Relaxed structures: Pm-3m KMgF3(100) on Amm2 BaTiO3(100)

1 cell of KMgF3(100) on 1 of BaTiO3(100), with [001] along [011]; the film is strained by +1.7% and +1.5% in the plane and −0.7% along its normal. The learned potential PET-MAD placed the film on the substrate, for up to three pairs of terminations. DFT then relaxed up to 6 Å on each side of the interface, with the rest of the substrate held and the rest of the film rigid, and the same atoms of each slab alone.

The interface (5 Ba, 15 F, 5 K, 5 Mg, 15 O and 5 Ti atoms), relaxed in r2SCAN+rVV10:
50
Lattice="4.0134 0 0 0.0106 4.0134 0 0 0 51.2" pbc="T T F"
O 2.101 0.146 6.811
O 0.157 2.097 6.809
Ti 1.956 1.95 6.93
Ba 0.008 0.006 8.727
O 2.075 2.068 8.809
O 2.066 0.1 10.796
Ti 1.951 1.947 10.812
O 0.108 2.064 10.796
Ba 0.005 0.005 12.777
O 2.067 2.062 12.777
O 2.055 0.081 14.763
Ti 1.97 1.965 14.763
O 0.087 2.055 14.763
Ba 0.005 0.005 16.748
O 2.067 2.062 16.748
O 2.055 0.081 18.734
Ti 1.97 1.965 18.734
O 0.087 2.055 18.734
Ba 0.006 0.006 20.704
O 2.067 2.062 20.713
O 2.053 0.078 22.713
Ti 1.973 1.969 22.722
O 0.085 2.052 22.713
Ba 0.013 0.014 24.633
O 2.062 2.057 24.655
F 2.039 0.036 26.748
F 0.041 2.039 26.748
Mg 2.046 2.041 26.671
K 0.036 0.037 28.705
F 2.048 2.043 28.669
F 2.042 0.037 30.644
F 0.041 2.044 30.644
Mg 2.048 2.044 30.638
K 0.037 0.037 32.608
F 2.049 2.043 32.608
F 2.043 0.037 34.571
F 0.042 2.043 34.571
Mg 2.049 2.043 34.571
K 0.037 0.037 36.533
F 2.049 2.043 36.533
F 2.043 0.037 38.495
F 0.042 2.043 38.495
Mg 2.049 2.043 38.495
K 0.034 0.033 40.448
F 2.048 2.044 40.464
F 2.043 0.037 42.423
F 0.041 2.043 42.423
Mg 2.046 2.043 42.441
K 0.036 0.036 44.308
F 2.046 2.044 44.402

The strained slab of Pm-3m KMgF3(100) alone (15 F, 5 K and 5 Mg atoms), relaxed in r2SCAN+rVV10:
25
Lattice="4.0134 0 0 0.0106 4.0134 0 0 0 32" pbc="T T F"
F 2.04 0.038 7.122
F 0.041 2.045 7.124
Mg 2.047 2.045 7.229
K 0.037 0.037 9.094
F 2.048 2.044 9.155
F 2.043 0.037 11.113
F 0.043 2.044 11.111
Mg 2.05 2.045 11.12
K 0.039 0.037 13.084
F 2.051 2.044 13.084
F 2.045 0.037 15.046
F 0.044 2.044 15.046
Mg 2.051 2.044 15.046
K 0.039 0.037 17.008
F 2.051 2.044 17.008
F 2.045 0.037 18.97
F 0.044 2.044 18.97
Mg 2.051 2.044 18.97
K 0.036 0.033 20.923
F 2.05 2.044 20.94
F 2.045 0.037 22.899
F 0.043 2.044 22.898
Mg 2.048 2.044 22.917
K 0.038 0.036 24.783
F 2.048 2.045 24.878

The interface (5 Ba, 15 F, 5 K, 5 Mg, 15 O and 5 Ti atoms), relaxed in r2SCAN+rVV10:
50
Lattice="4.0134 0 0 0.0106 4.0134 0 0 0 51.2" pbc="T T F"
O 2.067 2.065 6.82
Ba 0.015 4.011 6.867
O 2.048 0.068 8.726
O 0.071 2.046 8.726
Ti 1.984 1.973 8.712
Ba 0.006 0.003 10.763
O 2.067 2.062 10.755
O 2.055 0.081 12.725
Ti 1.97 1.965 12.725
O 0.087 2.055 12.725
Ba 0.005 0.005 14.711
O 2.067 2.062 14.711
O 2.055 0.081 16.697
Ti 1.97 1.965 16.697
O 0.087 2.055 16.697
Ba 0.005 0.005 18.682
O 2.067 2.062 18.682
O 2.057 0.093 20.665
Ti 1.959 1.954 20.658
O 0.098 2.057 20.665
Ba 0.003 0.003 22.687
O 2.075 2.069 22.652
O 2.074 0.12 24.632
Ti 1.949 1.943 24.577
O 0.126 2.074 24.632
K 0.039 0.038 26.63
F 2.098 2.092 26.619
F 2.07 0.066 28.601
F 0.072 2.069 28.601
Mg 2.078 2.071 28.604
K 0.068 0.066 30.567
F 2.08 2.073 30.569
F 2.075 0.067 32.537
F 0.073 2.074 32.537
Mg 2.08 2.074 32.537
K 0.068 0.067 34.499
F 2.08 2.074 34.499
F 2.075 0.067 36.461
F 0.073 2.074 36.461
Mg 2.08 2.074 36.461
K 0.068 0.067 38.423
F 2.08 2.074 38.423
F 2.071 0.067 40.394
F 0.072 2.073 40.396
Mg 2.082 2.076 40.386
K 0.065 0.066 42.408
F 2.078 2.074 42.351
Mg 2.076 2.074 44.278
F 2.068 0.068 44.385
F 0.069 2.072 44.381

The strained slab of Pm-3m KMgF3(100) alone (15 F, 5 K and 5 Mg atoms), relaxed in r2SCAN+rVV10:
25
Lattice="4.0134 0 0 0.0106 4.0134 0 0 0 32" pbc="T T F"
F 2.084 2.077 7.122
K 0.073 0.069 7.219
F 2.079 0.07 9.107
F 0.077 2.076 9.107
Mg 2.084 2.077 9.079
K 0.074 0.069 11.076
F 2.085 2.077 11.06
F 2.081 0.07 13.03
F 0.079 2.077 13.03
Mg 2.086 2.077 13.03
K 0.074 0.07 14.992
F 2.086 2.077 14.992
F 2.081 0.07 16.954
F 0.079 2.077 16.954
Mg 2.086 2.077 16.954
K 0.074 0.07 18.916
F 2.086 2.077 18.916
F 2.077 0.071 20.887
F 0.078 2.076 20.89
Mg 2.087 2.079 20.88
F 2.084 2.077 22.845
K 0.071 0.069 22.902
Mg 2.082 2.077 24.772
F 2.074 0.071 24.878
F 0.075 2.076 24.875

The interface (5 Ba, 15 F, 5 K, 5 Mg, 15 O and 5 Ti atoms), relaxed in r2SCAN+rVV10:
50
Lattice="4.0134 0 0 0.0106 4.0134 0 0 0 51.2" pbc="T T F"
O 2.067 2.065 6.763
Ba 0.015 4.011 6.81
O 2.048 0.068 8.669
O 0.071 2.046 8.669
Ti 1.984 1.973 8.655
Ba 0.006 0.003 10.706
O 2.067 2.062 10.697
O 2.055 0.081 12.668
Ti 1.97 1.965 12.668
O 0.087 2.055 12.668
Ba 0.005 0.005 14.653
O 2.067 2.062 14.653
O 2.055 0.081 16.639
Ti 1.97 1.965 16.639
O 0.087 2.055 16.639
Ba 0.005 0.005 18.625
O 2.067 2.062 18.625
O 2.06 0.096 20.601
Ti 1.96 1.948 20.599
O 0.098 2.058 20.613
O 2.065 2.08 22.593
Ba 0.029 4.005 22.653
O 2.057 0.146 24.472
Ti 2.011 1.9 24.496
O 0.079 2.105 24.675
F 2.066 2.189 26.557
Mg 0.054 2.249 26.75
F 0.052 0.223 26.928
K 2.058 0.228 28.714
F 0.057 2.232 28.713
F 0.052 0.225 30.687
Mg 0.058 2.231 30.683
F 2.064 2.231 30.673
K 2.06 0.224 32.65
F 0.058 2.231 32.65
F 0.053 0.224 34.612
Mg 0.058 2.231 34.612
F 2.065 2.231 34.612
K 2.06 0.224 36.574
F 0.058 2.231 36.574
F 0.053 0.224 38.536
Mg 0.058 2.231 38.536
F 2.065 2.231 38.536
K 2.057 0.22 40.489
F 0.057 2.231 40.505
F 0.053 0.224 42.465
Mg 0.056 2.231 42.482
F 2.064 2.231 42.464
K 2.059 0.223 44.349
F 0.056 2.232 44.443
